Relaxed structures: Fm-3m Al(110) on R-3m SrNiF6(11-20)

5 cells of Al(110) on 2 of SrNiF6(11-20), with [1-11] along [0001]; the film is strained by +0.1% and −4.2% in the plane and +2.3% along its normal. The learned potential PET-MAD placed the film on the substrate, for up to three pairs of terminations. DFT then relaxed up to 6 Å on each side of the interface, with the rest of the substrate held and the rest of the film rigid, and the same atoms of each slab alone.

The interface (Al45F72Ni12Sr12), relaxed in r2SCAN+rVV10:
141
Lattice="3.1424 5.8058 0 -6.1036 5.8058 0 0 0 48" pbc="T T F"
F -4.9 5.128 7.014
F -0.277 5.128 7.014
F -2.716 6.511 6.997
F 1.907 6.511 6.997
F -2.979 4.227 8.17
F 1.644 4.227 8.17
Ni -3.794 5.814 8.201
Ni 0.829 5.814 8.201
F -4.609 7.401 8.197
F 0.014 7.401 8.197
Sr -0.744 2.912 8.404
Sr -2.224 8.718 8.404
F -4.88 5.171 9.482
F -0.257 5.171 9.482
F -2.683 6.445 9.466
F 1.94 6.445 9.466
F 0.445 2.3 10.62
F -1.943 3.526 10.612
F -1.035 8.105 10.62
F -3.423 9.331 10.612
F -3.8 4.515 11.848
F 0.823 4.515 11.848
Sr -1.486 5.809 11.809
Sr 3.137 5.809 11.809
F -3.787 7.105 11.834
F 0.836 7.105 11.834
Ni -3.054 2.907 11.851
Ni 1.569 2.907 11.851
F 0.437 2.296 13.071
F -1.918 3.51 13.071
F -1.043 8.102 13.071
F -3.398 9.315 13.071
F -4.926 5.199 14.138
F -0.303 5.199 14.138
F -2.658 6.412 14.138
F 1.965 6.412 14.138
Sr -0.74 2.903 15.365
F -3.057 4.187 15.365
F 1.566 4.187 15.365
Ni -3.792 5.806 15.365
Ni 0.831 5.806 15.365
F -4.527 7.424 15.365
F 0.095 7.424 15.365
Sr -2.221 8.709 15.365
F -4.926 5.199 16.592
F -0.303 5.199 16.592
F -2.658 6.412 16.592
F 1.965 6.412 16.592
F 0.437 2.296 17.659
F -1.918 3.51 17.659
F -1.043 8.102 17.659
F -3.398 9.315 17.659
Sr 0 0 18.886
Ni -3.052 2.903 18.886
Ni 1.571 2.903 18.886
F -3.787 4.521 18.886
F 0.836 4.521 18.886
Sr -1.481 5.806 18.886
F -3.797 7.09 18.886
F 0.826 7.09 18.886
F 0.437 2.296 20.113
F -1.918 3.51 20.113
F -1.043 8.102 20.113
F -3.398 9.315 20.113
F -4.926 5.199 21.18
F -0.303 5.199 21.18
F -2.658 6.412 21.18
F 1.965 6.412 21.18
Sr -0.739 2.884 22.197
Sr -2.22 8.737 22.178
Ni 0.816 5.802 22.418
F 1.676 4.215 22.506
Ni -3.773 5.857 22.465
F -4.587 7.442 22.466
F -0.019 7.4 22.5
F -2.926 4.277 22.61
F 1.97 6.563 23.585
F -0.272 4.962 23.71
F -4.829 5.157 23.814
F -2.629 6.715 23.76
F -1.932 2.965 25.061
F 0.609 2.08 25.433
Sr -1.808 5.303 25.418
Sr 2.809 5.669 25.498
F -3.199 9.046 25.46
F 0.43 6.461 25.882
Ni -0.109 8.173 26.079
F -3.76 4.071 26.456
Ni -4.374 8.47 26.654
F -1.504 7.388 27.105
F -0.852 4.52 27.637
F 2.287 5.415 27.918
F 0.528 2.242 28.045
F -3.176 8.874 28.14
F -3.278 6.189 28.423
F -1.961 2.274 28.471
Al -2.095 7.517 28.758
Al -0.561 3.373 28.85
Al -3.495 10.373 29.381
Al -4.191 5.604 29.925
Al 0.288 7.499 29.933
Al 0.407 5.035 30.874
Al -1.59 9.029 31.108
Al -0.373 0.886 31.183
Al -2.141 4.229 31.153
Al -4.06 7.965 31.188
Al -1.821 6.629 32.448
Al 0.595 7.775 32.618
Al -3.668 10.192 32.644
Al -0.038 3.138 32.703
Al -4.309 5.485 32.667
Al -2.204 4.33 34.039
Al -0.38 0.84 34.083
Al 0.273 5.51 34.053
Al -3.963 7.8 34.056
Al -1.512 8.959 34.05
Al -0.039 3.165 35.535
Al -4.33 5.487 35.535
Al -1.852 6.648 35.535
Al 0.625 7.809 35.535
Al -3.665 10.132 35.535
Al -0.372 0.842 36.994
Al -2.185 4.325 36.994
Al 0.293 5.486 36.994
Al -3.998 7.809 36.994
Al -1.52 8.97 36.994
Al -0.041 3.165 38.401
Al -4.331 5.487 38.401
Al -1.854 6.649 38.401
Al 0.624 7.81 38.401
Al -3.667 10.132 38.401
Al -0.378 0.84 39.877
Al -2.191 4.324 39.877
Al 0.287 5.485 39.877
Al -4.004 7.807 39.877
Al -1.526 8.968 39.877
Al -0.046 3.164 41.251
Al -4.337 5.487 41.251
Al -1.859 6.648 41.251
Al 0.619 7.809 41.251
Al -3.672 10.131 41.251

The strained slab of Fm-3m Al(110) alone (Al45), relaxed in r2SCAN+rVV10:
45
Lattice="3.1424 5.8058 0 -6.1036 5.8058 0 0 0 25.6" pbc="T T F"
Al -0.15 3.075 7.083
Al -4.441 5.397 7.083
Al -1.963 6.559 7.083
Al 0.515 7.72 7.083
Al -3.776 10.042 7.083
Al -0.482 0.753 8.463
Al -2.295 4.237 8.463
Al 0.183 5.398 8.463
Al -4.108 7.72 8.463
Al -1.63 8.881 8.463
Al -0.148 3.075 9.906
Al -4.439 5.398 9.906
Al -1.961 6.559 9.906
Al 0.516 7.72 9.906
Al -3.774 10.043 9.906
Al -0.479 0.754 11.33
Al -2.292 4.237 11.33
Al 0.185 5.398 11.33
Al -4.105 7.721 11.33
Al -1.627 8.882 11.33
Al -0.146 3.077 12.797
Al -4.436 5.399 12.797
Al -1.959 6.56 12.797
Al 0.519 7.721 12.797
Al -3.772 10.043 12.797
Al -0.478 0.753 14.256
Al -2.291 4.237 14.256
Al 0.187 5.398 14.256
Al -4.104 7.72 14.256
Al -1.626 8.882 14.256
Al -0.147 3.077 15.663
Al -4.438 5.399 15.663
Al -1.96 6.561 15.663
Al 0.518 7.722 15.663
Al -3.773 10.044 15.663
Al -0.484 0.752 17.139
Al -2.297 4.236 17.139
Al 0.18 5.397 17.139
Al -4.11 7.719 17.139
Al -1.633 8.88 17.139
Al -0.152 3.076 18.513
Al -4.443 5.399 18.513
Al -1.965 6.56 18.513
Al 0.513 7.721 18.513
Al -3.778 10.043 18.513
